Relaxed surfaces of Zr3As (P42/n)

Miller indices refer to the conventional cell with roughly a = 11.0 Å, c = 5.5 Å. A slab's termination, or an adsorbate's site, needn't be the most stable one. Unless it was free, the lattice is the bulk crystal's, which may come from another functional.

A (001) slab (16 As and 48 Zr atoms), relaxed in r2SCAN:
64
Lattice="11.0221 0 0 0 11.0221 0 0 0 26.3626" pbc="T T F"
As 3.15 0.576 7.553
As 2.361 4.935 7.553
Zr 1.254 2.496 8.088
Zr 4.257 3.015 8.088
Zr 0.416 6.254 8.945
Zr 5.095 10.279 8.945
Zr 10.148 0.525 9.134
Zr 6.385 4.986 9.134
Zr 3.558 7.003 9.053
Zr 1.953 9.531 9.053
Zr 7.18 1.793 9.514
Zr 9.353 3.718 9.514
As 6.097 7.831 10.014
As 10.436 8.703 10.014
Zr 3.053 1.205 10.334
Zr 2.458 4.306 10.334
Zr 8.542 6.639 10.635
Zr 7.991 9.894 10.635
As 0.5 2.307 10.733
As 5.011 3.204 10.733
Zr 1.567 7.354 11.495
Zr 3.944 9.179 11.495
Zr 4.784 5.923 11.663
Zr 0.727 10.61 11.663
Zr 5.882 0.738 11.88
Zr 10.651 4.773 11.88
Zr 9.194 1.567 11.99
Zr 7.339 3.944 11.99
Zr 6.745 7.988 12.924
Zr 9.788 8.545 12.924
As 3.176 0.452 12.977
As 2.335 5.059 12.977
Zr 1.234 2.477 13.438
Zr 4.277 3.034 13.438
As 8.687 5.963 13.386
As 7.846 10.57 13.386
Zr 3.683 7.078 14.372
Zr 1.828 9.455 14.372
Zr 0.371 6.249 14.483
Zr 5.14 10.284 14.483
Zr 10.295 0.412 14.7
Zr 6.238 5.099 14.7
Zr 7.078 1.843 14.868
Zr 9.455 3.668 14.868
As 6.011 7.818 15.629
As 10.522 8.715 15.629
Zr 3.031 1.128 15.727
Zr 2.48 4.383 15.727
Zr 8.564 6.716 16.029
Zr 7.969 9.817 16.029
As 0.586 2.32 16.349
As 4.925 3.191 16.349
Zr 1.669 7.304 16.848
Zr 3.842 9.229 16.848
Zr 4.637 6.036 17.228
Zr 0.874 10.497 17.228
Zr 9.069 1.491 17.31
Zr 7.464 4.02 17.31
Zr 5.927 0.743 17.418
Zr 10.606 4.768 17.418
Zr 6.765 8.007 18.274
Zr 9.768 8.526 18.274
As 8.661 6.088 18.81
As 7.872 10.446 18.81

A (211) slab (24 As and 72 Zr atoms), relaxed in r2SCAN:
96
Lattice="12.3047 0 0 -4.8631 14.7484 0 0 0 26.6185" pbc="T T F"
As 4.504 12.128 7.565
Zr -3.357 12.987 7.995
Zr 3.007 9.931 8.075
Zr 6.881 10.972 8.428
As 11.427 2.184 8.637
Zr 2.38 6.927 8.68
Zr -0.114 12.095 8.652
Zr 5.896 14.141 8.803
As -0.342 6.196 9.037
As 8.136 8.562 9.031
Zr 1.444 0.774 9.122
Zr 5.29 8.182 9.121
Zr 0.307 8.842 9.227
Zr 2.645 13.392 9.177
Zr 8.832 1.566 9.335
Zr 4.777 0.401 9.37
Zr -2.509 10.654 9.915
Zr 6.261 3.235 10.04
Zr 0.953 3.865 10.007
Zr 10.089 4.303 9.975
Zr 7.414 6.155 10.247
As 3.406 2.634 10.336
As 1.81 10.956 10.303
Zr 4.696 11.282 10.318
As -2.023 13.378 10.308
Zr 3.964 5.466 10.692
Zr -2.192 7.475 10.727
Zr 7.59 12.943 10.892
As 6.932 0.658 11.099
Zr 3.069 8.644 11.175
Zr 11.494 1.44 11.372
Zr 7.127 9.706 11.42
Zr 0.981 6.554 11.566
Zr 0.464 13.123 11.55
Zr 4.51 14.186 11.826
As 5.541 7.435 11.867
Zr 2.305 0.623 12.138
Zr -0.056 9.795 12.105
Zr 8.458 2.675 12.274
As 9.036 5.467 12.37
Zr 5.031 1.908 12.673
As -2.725 9.403 12.685
Zr -0.875 4.167 12.782
Zr 2.864 11.494 12.79
As 5.769 11.834 12.771
Zr -2.27 12.096 12.835
Zr 2.361 3.745 12.924
Zr 6.269 4.789 12.876
Zr 3.751 6.507 13.742
Zr 7.659 7.551 13.694
Zr -1.409 7.129 13.837
Zr 7.427 13.949 13.784
As -0.612 14.21 13.847
Zr 2.294 14.551 13.828
As 0.441 1.893 13.934
Zr 4.989 9.388 13.945
As 0.984 5.829 14.248
Zr 1.562 8.621 14.344
Zr 10.077 1.501 14.513
Zr 7.715 10.673 14.481
As 4.479 3.861 14.751
Zr 0.647 11.859 14.792
Zr 9.039 4.742 15.053
Zr 4.694 12.921 15.068
Zr 2.893 1.59 15.199
Zr -1.473 9.856 15.246
Zr 6.951 2.652 15.444
As 3.088 10.638 15.52
Zr -2.433 13.102 15.727
Zr -0.093 3.821 15.891
Zr 6.056 5.83 15.926
Zr 5.324 0.014 16.3
As 8.21 0.341 16.315
As 6.614 8.662 16.283
As 7.18 12.666 16.311
Zr 2.607 5.141 16.371
Zr -0.069 6.993 16.643
Zr 9.067 7.431 16.612
Zr 3.759 8.061 16.578
Zr 0.224 0.642 16.704
Zr 5.243 10.895 17.248
Zr 1.188 9.73 17.283
Zr 9.713 2.454 17.392
Zr 2.512 12.653 17.441
Zr 4.73 3.114 17.497
Zr 8.576 10.522 17.497
As 1.884 2.734 17.588
As 10.362 5.1 17.581
Zr -0.738 11.903 17.816
Zr 7.64 4.369 17.938
As -1.407 9.112 17.981
Zr 5.271 13.949 17.966
Zr 3.139 0.324 18.19
Zr 7.013 1.365 18.544
Zr -3.79 13.057 18.623
As 0.654 13.916 19.053

A (111) slab (24 As and 72 Zr atoms), relaxed in r2SCAN:
96
Lattice="12.3047 0 0 2.4315 12.0621 0 0 0 28.2201" pbc="T T F"
Zr 11.737 5.037 7.827
As 12.046 2.19 7.935
Zr 8.901 6.235 8.137
Zr 4.175 7.945 8.121
Zr 2.418 3.067 8.315
As 4.201 5.14 8.323
As 6.933 8.185 8.28
Zr 3.747 11.992 8.397
Zr 11.261 8.096 8.601
As 11.461 10.953 8.645
Zr 8.737 10.281 8.806
Zr 4.568 0.687 8.917
Zr 9.689 3.294 8.888
Zr 13.975 9.708 9.095
Zr 6.286 3.56 9.276
Zr 1.718 6.181 9.324
Zr 10.938 0.523 9.938
Zr 5.645 9.946 10.017
Zr 7.683 0.89 10.116
Zr 5.831 6.447 10.248
Zr 12.66 3.42 10.48
As 8.297 5.115 10.554
Zr 10.979 5.879 10.702
Zr 8.583 8.049 10.655
Zr 2.553 1.059 10.939
Zr 3.666 4.11 10.97
As 12.814 8.033 10.985
As 3.197 11.03 10.96
Zr 3.443 8.181 11.237
Zr 10.851 10.056 11.248
As 5.32 1.838 11.322
Zr 7.774 11.155 11.737
Zr 9.568 2.997 11.964
As 9.591 0.26 12.387
Zr 6.445 4.136 12.447
Zr 1.576 5.981 12.483
Zr 13.635 10.025 12.74
Zr 12.336 1.065 12.788
As 4.482 6.136 12.764
As 1.818 3.152 12.854
Zr 8.754 6.125 13.107
Zr 6.306 8.294 13.097
As 8.986 9.043 13.202
Zr 4.661 10.748 13.294
Zr 7.219 1.201 13.361
Zr 11.455 7.727 13.478
Zr 11.636 4.255 13.704
Zr 3.951 1.548 13.762
Zr 3.247 7.928 14.516
Zr 10.932 10.635 14.458
Zr 3.428 4.455 14.742
Zr 10.223 1.434 14.927
Zr 7.664 10.981 14.86
As 5.897 3.139 15.018
Zr 8.578 3.889 15.123
Zr 6.129 6.058 15.113
As 13.065 9.03 15.366
Zr 2.547 11.117 15.432
Zr 1.249 2.158 15.48
As 10.401 6.046 15.456
Zr 13.307 6.201 15.737
Zr 8.438 8.046 15.773
As 5.292 11.922 15.833
Zr 5.315 9.185 16.256
Zr 7.109 1.027 16.484
As 9.563 10.345 16.898
Zr 4.033 2.126 16.972
Zr 11.44 4.001 16.983
As 2.069 4.15 17.235
Zr 11.217 8.072 17.25
As 11.686 1.153 17.26
Zr 12.33 11.124 17.282
Zr 3.904 6.304 17.518
Zr 6.301 4.133 17.565
As 6.587 7.068 17.666
Zr 2.224 8.762 17.74
Zr 9.052 5.735 17.973
Zr 7.2 11.292 18.104
Zr 9.238 2.237 18.203
Zr 3.945 11.659 18.283
Zr 13.165 6.001 18.896
Zr 8.597 8.622 18.945
Zr 0.908 2.475 19.125
Zr 5.194 8.888 19.332
Zr 10.316 11.495 19.303
Zr 6.146 1.902 19.414
As 3.422 1.23 19.575
Zr 3.623 4.087 19.619
Zr 11.136 0.19 19.823
As 7.95 3.997 19.94
As 10.683 7.042 19.897
Zr 12.466 9.115 19.905
Zr 10.709 4.237 20.099
Zr 5.982 5.947 20.083
As 2.837 9.992 20.285
Zr 3.146 7.146 20.393

A (301) slab (32 As and 96 Zr atoms), relaxed in r2SCAN:
128
Lattice="11.0221 0 0 0 19.7677 0 0 0 27.7494" pbc="T T F"
As 5.954 15.144 7.614
Zr 4.734 12.796 8.34
Zr 8.45 14.301 8.299
Zr 10.254 2.813 8.371
As 2.447 11.27 8.354
Zr 9.842 17.646 8.61
As 0.457 7.246 8.74
Zr 8.034 0.624 8.839
Zr 9.084 5.784 8.803
Zr 9.559 9.267 8.771
Zr 3.969 19.115 8.822
As 3.202 4.174 8.903
Zr 6.745 17.4 8.949
Zr 3.714 15.851 9
Zr 10.822 12.048 9.051
Zr 5.023 2.127 9.219
As 7.675 3.324 9.334
Zr 5.732 5.287 9.42
Zr 0.272 15.191 9.492
As 10.615 0.345 9.68
Zr 4.343 9.786 9.75
Zr 7.378 11.498 9.802
Zr 2.915 6.796 9.955
Zr 7.194 7.997 9.98
Zr 1.848 1.91 10.051
Zr 0.648 4.71 10.175
Zr 1.271 9.565 10.158
Zr 1.625 18.257 10.322
Zr 2.469 13.135 10.427
Zr 6.291 14.458 10.424
As 8.685 15.992 10.414
As 6.007 19.636 10.573
As 5.014 12.136 11.1
Zr 10.239 7.321 11.213
Zr 9.732 2.481 11.32
Zr 8.565 18.728 11.265
As 2.292 15.815 11.403
Zr 4.744 17.329 11.361
Zr 9.461 13.567 11.485
Zr 3.955 3.941 11.618
Zr 7.951 5.174 11.646
Zr 9.206 10.173 11.702
Zr 6.736 2.195 11.845
As 0.507 11.682 11.835
Zr 3.659 0.584 11.885
As 3.218 8.717 12.039
Zr 5.137 6.752 12.17
Zr 10.642 16.556 12.255
Zr 5.9 9.783 12.434
Zr 0.377 0.023 12.513
As 7.822 7.836 12.65
As 10.53 4.88 12.761
Zr 4.294 14.379 12.787
Zr 7.345 16.004 12.876
Zr 1.829 6.421 12.987
Zr 3.063 11.368 12.953
Zr 7.105 12.531 13.002
Zr 1.573 2.976 13.167
As 8.709 0.767 13.349
Zr 1.22 14.058 13.303
Zr 6.26 19.062 13.421
Zr 0.792 9.244 13.466
Zr 2.446 17.645 13.537
As 6.013 4.376 13.563
Zr 8.576 3.453 14.212
As 5.009 16.722 14.187
Zr 4.762 2.036 14.329
Zr 10.23 11.854 14.283
As 2.313 0.563 14.4
Zr 9.802 7.04 14.447
Zr 9.449 18.122 14.582
Zr 3.917 8.567 14.747
Zr 7.959 9.73 14.796
Zr 9.193 14.677 14.763
Zr 3.677 5.094 14.873
Zr 6.728 6.719 14.963
As 0.492 16.219 14.988
As 3.2 13.262 15.099
Zr 10.645 1.308 15.237
Zr 5.122 11.315 15.315
Zr 0.381 4.542 15.495
Zr 5.885 14.346 15.579
As 7.804 12.381 15.711
Zr 7.363 0.746 15.864
As 10.515 9.416 15.914
Zr 4.286 18.903 15.904
Zr 1.816 10.925 16.048
Zr 3.071 15.924 16.103
Zr 7.067 17.157 16.132
As 8.73 5.283 16.347
Zr 1.561 7.531 16.265
Zr 6.279 3.769 16.388
Zr 1.29 18.618 16.429
Zr 2.457 2.37 16.485
Zr 0.783 13.778 16.537
As 6.008 8.962 16.649
As 5.015 1.463 17.177
As 2.337 5.106 17.335
Zr 4.731 6.64 17.325
Zr 8.553 7.963 17.323
Zr 9.397 2.841 17.427
Zr 9.751 11.533 17.592
Zr 10.374 16.388 17.574
Zr 9.174 19.188 17.699
Zr 3.828 13.101 17.769
Zr 8.107 14.302 17.794
Zr 3.644 9.6 17.948
Zr 6.679 11.312 18
As 0.407 0.985 18.069
Zr 10.75 5.907 18.257
Zr 5.29 15.811 18.329
As 3.347 17.775 18.415
Zr 5.999 18.972 18.531
Zr 7.308 5.248 18.75
Zr 0.2 9.05 18.699
Zr 4.277 3.699 18.8
As 7.82 16.924 18.846
Zr 2.989 0.706 18.91
Zr 7.053 1.983 18.927
Zr 1.939 15.314 18.946
Zr 1.463 11.831 18.978
As 10.565 13.852 19.009
Zr 1.18 3.452 19.139
Zr 6.288 8.303 19.409
As 8.575 9.828 19.396
Zr 0.768 18.285 19.379
Zr 2.572 6.797 19.45
As 5.068 5.954 20.136

A (101) slab (24 As and 72 Zr atoms), relaxed in r2SCAN:
96
Lattice="11.0221 0 0 0 12.3047 0 0 0 29.6436" pbc="T T F"
As 7.782 8.019 7.615
Zr 9.06 10.39 8.129
As 4.907 0.184 8.27
Zr 2.499 1.523 8.288
Zr 3.496 4.625 8.365
Zr 5.775 9.749 8.353
Zr 0.467 3.775 8.531
As 0.526 11.769 8.579
Zr 6.114 2.616 8.708
Zr 9.772 6.547 8.828
Zr 0.891 8.802 8.924
Zr 6.574 5.988 9.007
As 8.631 4.024 9.249
Zr 9.514 1.271 9.487
Zr 2.965 10.918 9.623
Zr 3.848 7.699 9.822
Zr 7.104 11.903 10.073
As 2.296 3.285 10.44
Zr 7.927 8.614 10.378
Zr 1.571 5.951 10.606
Zr 4.286 1.333 10.84
Zr 10.281 10.69 10.837
Zr 4.732 4.611 11.017
Zr 1.196 0.816 11.09
As 10.542 7.825 11.162
Zr 10.564 3.516 11.36
Zr 7.312 2.705 11.514
Zr 5.122 9.748 11.539
Zr 8.541 5.841 11.58
As 5.965 7.005 11.573
Zr 1.827 9.056 12.034
As 7.825 10.496 12.406
As 3.201 11.537 12.375
Zr 9.193 0.648 12.657
Zr 2.452 3.852 13.126
Zr 3.663 6.984 13.133
As 5.027 2.689 13.187
Zr 5.893 12.28 13.182
Zr 0.396 6.197 13.354
As 0.483 1.904 13.602
Zr 9.799 8.907 13.618
Zr 6.285 5.079 13.673
Zr 0.765 11.314 13.838
Zr 6.721 8.374 13.903
Zr 9.435 3.729 14.209
As 8.702 6.423 14.365
Zr 3.05 1.097 14.453
Zr 3.907 10.074 14.653
Zr 7.115 2.083 14.991
Zr 7.972 11.061 15.191
As 2.32 5.735 15.279
Zr 1.587 8.429 15.435
Zr 4.301 3.784 15.74
Zr 10.257 0.843 15.805
Zr 1.223 3.251 16.025
Zr 4.738 7.079 15.971
As 10.539 10.254 16.042
Zr 10.627 5.96 16.289
Zr 7.359 5.173 16.511
Zr 8.571 8.306 16.518
As 5.996 9.469 16.456
Zr 5.129 12.183 16.462
Zr 1.829 11.509 16.987
As 3.197 1.661 17.237
As 7.822 0.621 17.269
Zr 9.195 3.102 17.609
Zr 5.9 2.409 18.105
As 5.057 5.153 18.071
Zr 2.481 6.317 18.064
Zr 3.71 9.453 18.13
Zr 0.458 8.641 18.284
As 0.48 4.333 18.482
Zr 6.29 7.547 18.627
Zr 9.826 11.342 18.554
Zr 0.741 1.467 18.806
Zr 6.736 10.825 18.804
Zr 9.451 6.207 19.038
As 8.726 8.873 19.203
Zr 3.095 3.544 19.266
Zr 3.918 0.255 19.571
Zr 7.174 4.458 19.822
Zr 8.057 1.24 20.02
Zr 1.508 10.887 20.157
As 2.391 8.133 20.395
Zr 4.448 6.17 20.637
Zr 10.131 3.355 20.719
Zr 1.25 5.611 20.816
Zr 4.908 9.542 20.935
As 10.496 0.388 21.065
Zr 10.556 8.383 21.113
Zr 5.247 2.409 21.291
Zr 7.526 7.533 21.279
Zr 8.523 10.635 21.356
As 6.115 11.974 21.374
Zr 1.962 1.768 21.515
As 3.24 4.138 22.028

A (120) slab (24 As and 72 Zr atoms), relaxed in r2SCAN:
96
Lattice="5.4699 0 0 0 24.6462 0 0 0 29.0242" pbc="T T F"
Zr 4.134 17.285 7.642
As 2.701 14.931 7.73
Zr 1.433 7.245 8.009
As 0.127 11.649 8.163
Zr 5.455 14.442 8.341
Zr 2.675 22.256 8.264
Zr 1.249 0.528 8.385
Zr 1.292 4.171 8.352
Zr 4.09 5.772 8.411
As 5.373 22.755 8.388
Zr 4.372 9.123 8.591
Zr 2.868 12.264 8.612
Zr 0.15 20.014 8.575
As 2.889 19.538 8.743
Zr 3.747 2.637 9.135
Zr 1.38 17.182 9.142
Zr 1.46 9.843 9.974
Zr 3.943 24.578 10.191
As 2.937 7.556 10.318
Zr 2.906 14.788 10.5
As 5.25 4.353 10.681
Zr 4.268 17.883 10.656
Zr 0.16 7.105 10.843
Zr 5.284 12.607 10.81
Zr 4.125 21.333 10.8
Zr 1.319 23.073 10.786
Zr 1.149 1.869 10.908
As 0.193 15.367 10.965
Zr 2.536 4.934 11.115
As 2.516 12.145 11.373
Zr 1.58 19.814 11.401
Zr 4.035 9.868 11.677
Zr 4.031 2.479 12.453
Zr 1.576 17.136 12.642
As 2.535 0.189 12.68
Zr 2.531 7.419 13.056
As 0.216 21.592 13.076
Zr 1.149 10.463 13.175
Zr 4.155 15.63 13.249
Zr 0.177 5.215 13.343
Zr 1.296 13.939 13.253
Zr 5.301 24.365 13.269
Zr 4.303 19.109 13.367
As 5.245 7.998 13.493
Zr 2.92 22.17 13.571
As 2.937 4.758 13.904
Zr 3.873 12.426 13.871
Zr 1.425 2.473 14.154
Zr 1.425 19.708 14.87
As 2.937 17.424 15.12
Zr 3.873 9.756 15.153
Zr 2.92 0.011 15.453
As 5.245 14.184 15.531
Zr 4.303 3.073 15.657
Zr 0.177 16.967 15.682
Zr 4.155 6.551 15.775
Zr 1.296 8.243 15.771
Zr 1.149 11.719 15.849
Zr 5.301 22.463 15.755
As 0.216 0.59 15.948
Zr 2.531 14.762 15.968
As 2.535 21.992 16.344
Zr 1.576 5.046 16.382
Zr 4.031 19.703 16.572
Zr 4.035 12.314 17.347
Zr 1.58 2.367 17.623
As 2.516 10.036 17.651
Zr 2.536 17.247 17.909
As 0.193 6.814 18.059
Zr 1.149 20.313 18.116
Zr 4.125 0.849 18.224
Zr 5.284 9.575 18.214
Zr 0.16 15.077 18.181
Zr 1.319 23.755 18.238
As 5.25 17.829 18.343
Zr 4.268 4.298 18.368
Zr 2.906 7.394 18.524
As 2.937 14.626 18.707
Zr 3.943 22.25 18.833
Zr 1.46 12.338 19.05
Zr 1.38 4.999 19.882
Zr 3.747 19.545 19.889
As 2.889 2.643 20.281
Zr 0.15 2.168 20.449
Zr 2.868 9.918 20.412
Zr 4.372 13.059 20.433
Zr 4.09 16.41 20.614
Zr 1.249 21.653 20.639
As 5.373 24.073 20.636
Zr 5.455 7.739 20.683
Zr 1.292 18.011 20.672
Zr 2.675 24.571 20.761
As 0.127 10.533 20.861
Zr 1.433 14.937 21.015
As 2.701 7.251 21.294
Zr 4.134 4.897 21.382

A (221) slab (32 As and 96 Zr atoms), relaxed in r2SCAN with the first 50 atoms held:
128
Lattice="15.5295 0 0 7.7065 13.4824 0 0 0 27.8161" pbc="T T F"
As 14.097 5.962 11.749
Zr 1.054 1.626 11.762
Zr 9.438 9.782 11.859
Zr 15.48 10.477 11.943
Zr 19.909 12.485 11.874
Zr 12.413 8.217 11.975
As 9.888 12.531 11.995
Zr 7.338 7.062 12.106
Zr 3.603 3.585 12.156
Zr 9.37 4.503 12.309
Zr 6.034 9.708 12.388
Zr 19.463 6.988 12.635
As 14.157 0.693 12.823
As 5.699 1.817 12.774
Zr 16.778 5.539 12.822
Zr 14.397 3.54 13.021
As 17.019 8.386 13.019
As 9.947 7.261 13.069
Zr 11.712 2.091 13.207
Zr 6.276 4.575 13.533
Zr 17.318 12.853 13.455
Zr 8.308 2.017 13.736
Zr 12.043 5.493 13.687
As 13.465 10.03 13.848
Zr 3.233 0.861 13.868
Zr 7.873 12.084 13.9
Zr 18.973 10.075 13.968
Zr 13.915 12.779 13.984
As 17.078 3.116 14.093
Zr 14.592 7.452 14.081
Zr 11.028 11.213 14.336
Zr 8.471 9.112 14.68
As 10.244 3.726 14.923
Zr 20.437 12.873 14.935
Zr 5.584 7.546 15.032
Zr 16.056 10.25 15.048
Zr 8.56 5.982 15.149
Zr 11.626 8.241 15.116
As 6.034 10.295 15.169
Zr 15.279 1.35 15.33
Zr 3.484 4.826 15.28
Zr 5.516 2.267 15.483
Zr 17.71 7.472 15.561
Zr 15.61 4.752 15.809
As 9.552 13.064 15.947
Zr 12.925 3.303 15.995
As 18.01 11.939 15.997
Zr 10.544 1.304 16.195
As 6.094 5.025 16.243
As 13.165 6.15 16.193
As 13.44 0.951 7.463
Zr 7.988 3.087 7.732
Zr 10.86 5.378 7.68
As 9.256 7.569 7.774
Zr 13.56 3.768 7.867
Zr 22.406 12.06 7.937
Zr 11.055 2.256 8.012
Zr 8.566 0.116 8.408
Zr 16.043 1.248 8.662
As 6.059 1.299 8.701
As 17.865 8.262 8.657
Zr 4.905 3.804 8.76
Zr 13.315 12.051 8.847
Zr 16.228 10.478 8.882
Zr 19.35 12.773 8.856
Zr 7.499 5.792 8.98
Zr 13.244 6.689 9.121
Zr 11.09 9.264 9.086
Zr 9.852 11.947 9.296
Zr 7.839 9.222 9.465
As 2.424 2.993 9.605
Zr 5.064 7.822 9.649
As 9.579 4.036 9.673
Zr 18.254 5.827 9.822
As 13.802 9.458 9.79
As 20.899 10.598 9.769
Zr 15.431 4.215 10.106
Zr 13.482 1.589 10.266
Zr 10.17 6.819 10.381
Zr 4.025 0.901 10.552
Zr 12.161 4.247 10.591
Zr 15.881 7.713 10.577
Zr 7.063 3.111 10.707
As 17.316 12.248 10.681
Zr 10.054 1.49 10.824
Zr 7.311 12.292 10.811
As 5.391 5.38 10.915
Zr 18.469 9.698 10.929
Zr 14.874 13.436 11.148
Zr 12.325 11.363 11.504
Zr 15.537 13.266 16.436
Zr 13.429 10.602 16.616
Zr 2.419 2.354 16.699
Zr 8.17 3.236 16.873
As 9.592 7.795 16.947
Zr 12.168 13.255 16.869
Zr 7.094 12.075 17.034
Zr 19.566 9.873 17.099
Zr 10.029 10.527 17.139
As 13.242 0.882 17.219
Zr 10.73 5.23 17.244
Zr 15.156 7.793 17.328
Zr 7.118 8.944 17.663
Zr 4.565 6.79 17.824
Zr 17.46 5.305 18.088
Zr 16.556 10.641 18.093
As 6.363 1.5 18.16
Zr 15.255 2.64 18.274
Zr 4.697 3.743 18.25
Zr 7.855 5.968 18.303
Zr 12.178 7.954 18.328
As 17.756 8.108 18.354
Zr 19.182 12.624 18.424
Zr 1.556 0.111 18.673
Zr 13.61 5.09 18.671
Zr 11.823 2.6 18.873
Zr 9.038 1.078 18.996
As 21.212 10.86 19.134
As 14.132 9.689 19.189
Zr 14.281 12.437 19.158
As 2.315 2.836 19.429
As 9.307 3.844 19.382
Zr 11.688 11.243 19.408
Zr 9.583 8.371 19.58
Zr 14.139 0.09 19.71
Zr 8.384 11.043 19.742
Zr 4.242 0.896 19.814
Zr 11.056 5.685 20.185

A (230) slab (32 As and 96 Zr atoms), relaxed in r2SCAN:
128
Lattice="5.4699 0 0 0 39.7407 0 0 0 28.0935" pbc="T T F"
Zr 2.657 37.105 7.723
Zr 0.211 34.864 7.776
As 2.94 34.379 7.864
As 5.372 37.578 7.887
Zr 1.217 0.259 8.214
Zr 1.507 32.045 8.199
Zr 1.296 3.86 8.662
Zr 1.434 6.953 8.736
Zr 4.093 5.452 8.936
Zr 2.87 29.441 9.076
Zr 3.743 2.244 9.222
Zr 5.314 27.167 9.212
As 2.568 26.674 9.326
As 0.139 29.927 9.338
As 0.132 11.268 9.448
As 2.679 14.57 9.412
Zr 4.126 16.9 9.544
Zr 4.276 32.464 9.485
Zr 4.386 8.729 9.552
Zr 3.984 24.329 9.671
Zr 3.941 39.172 9.926
Zr 2.866 11.828 9.978
Zr 5.436 14.009 9.98
Zr 4.152 35.905 10.11
Zr 1.311 37.616 10.32
Zr 1.618 34.289 10.511
Zr 2.613 21.775 10.596
Zr 0.112 19.476 10.751
Zr 1.148 1.26 10.889
As 2.862 18.987 10.893
As 5.337 22.262 10.877
As 5.244 3.743 10.99
Zr 1.468 9.272 11.035
Zr 1.194 24.803 10.967
As 2.944 6.965 11.067
Zr 1.344 16.626 11.052
Zr 1.518 31.464 11.357
Zr 2.534 4.266 11.498
Zr 0.166 6.446 11.532
Zr 1.33 28.242 11.522
Zr 4.175 29.909 11.752
Zr 3.91 26.595 11.956
Zr 5.304 11.901 12.193
Zr 2.877 14.103 12.151
Zr 4.284 33.347 12.356
As 0.228 35.834 12.391
As 2.537 39.1 12.422
Zr 4.03 1.659 12.504
Zr 4.246 17.161 12.617
Zr 4.061 9.086 12.724
As 2.534 11.384 12.718
As 0.166 14.62 12.696
Zr 3.926 23.791 12.858
Zr 5.304 38.557 12.94
Zr 2.931 36.342 12.952
Zr 4.092 20.556 13.095
Zr 1.292 22.222 13.288
Zr 1.533 18.96 13.539
Zr 0.166 4.252 13.738
Zr 2.547 6.475 13.765
Zr 1.198 25.682 13.825
As 5.262 28.163 13.813
As 2.929 31.427 13.845
Zr 1.422 33.728 13.916
Zr 1.422 1.427 14.178
As 2.929 3.728 14.248
As 5.262 6.992 14.28
Zr 1.198 9.473 14.269
Zr 2.547 28.68 14.328
Zr 0.166 30.903 14.355
Zr 1.533 16.195 14.554
Zr 1.292 12.934 14.805
Zr 4.092 14.599 14.999
Zr 2.931 38.554 15.142
Zr 3.926 11.364 15.236
Zr 5.304 36.339 15.153
As 0.166 20.536 15.397
As 2.534 23.771 15.376
Zr 4.061 26.069 15.369
Zr 4.246 17.994 15.476
Zr 4.03 33.496 15.59
Zr 4.284 1.809 15.738
As 2.537 35.796 15.671
As 0.228 39.062 15.702
Zr 2.877 21.052 15.943
Zr 5.304 23.254 15.901
Zr 3.91 8.561 16.137
Zr 4.175 5.247 16.341
Zr 1.33 6.913 16.571
Zr 0.166 28.71 16.562
Zr 2.534 30.89 16.596
Zr 1.518 3.692 16.737
Zr 1.344 18.53 17.042
As 2.944 28.19 17.027
Zr 1.194 10.353 17.126
Zr 1.468 25.883 17.058
As 5.244 31.412 17.104
As 5.337 12.894 17.216
As 2.862 16.169 17.2
Zr 1.148 33.896 17.204
Zr 0.112 15.679 17.343
Zr 2.613 13.38 17.497
Zr 1.618 0.866 17.582
Zr 1.311 37.28 17.774
Zr 4.152 38.991 17.984
Zr 5.436 21.146 18.113
Zr 2.866 23.327 18.115
Zr 3.941 35.724 18.168
Zr 3.984 10.827 18.422
Zr 4.126 18.256 18.549
Zr 4.386 26.427 18.541
Zr 4.276 2.691 18.608
As 0.132 23.887 18.646
As 2.679 20.585 18.682
As 0.139 5.228 18.755
As 2.568 8.481 18.767
Zr 5.314 7.988 18.881
Zr 3.743 32.912 18.872
Zr 2.87 5.714 19.017
Zr 4.093 29.704 19.158
Zr 1.434 28.202 19.358
Zr 1.296 31.295 19.432
Zr 1.507 3.11 19.895
Zr 1.217 34.897 19.88
As 2.94 0.777 20.229
As 5.372 37.318 20.207
Zr 0.211 0.291 20.317
Zr 2.657 37.791 20.37

A (100) slab (8 As and 24 Zr atoms), relaxed in r2SCAN:
32
Lattice="5.4699 0 0 0 11.0221 0 0 0 25.4351" pbc="T T F"
As 0.198 4.996 7.62
Zr 2.912 4.501 7.723
Zr 4.426 9.3 8.347
Zr 1.473 7.36 8.466
Zr 5.299 2.5 8.802
Zr 1.442 10.673 9.218
As 2.551 2.282 9.303
Zr 4.167 6.299 9.594
Zr 1.293 4.731 10.376
As 2.898 8.714 10.494
Zr 4.081 0.371 10.662
Zr 0.141 8.522 11.157
Zr 3.932 3.642 11.522
Zr 1.15 1.636 11.724
As 5.253 5.981 12.308
Zr 2.541 6.713 12.433
Zr 2.541 9.82 13.002
As 5.253 10.552 13.127
Zr 1.15 3.875 13.711
Zr 3.932 1.869 13.913
Zr 0.141 8.011 14.279
Zr 4.081 5.14 14.773
As 2.898 7.82 14.941
Zr 1.293 0.78 15.059
Zr 4.167 10.234 15.841
As 2.551 3.229 16.133
Zr 1.442 5.86 16.218
Zr 5.299 3.011 16.633
Zr 1.473 9.173 16.969
Zr 4.426 7.233 17.088
Zr 2.912 1.01 17.712
As 0.198 0.515 17.815
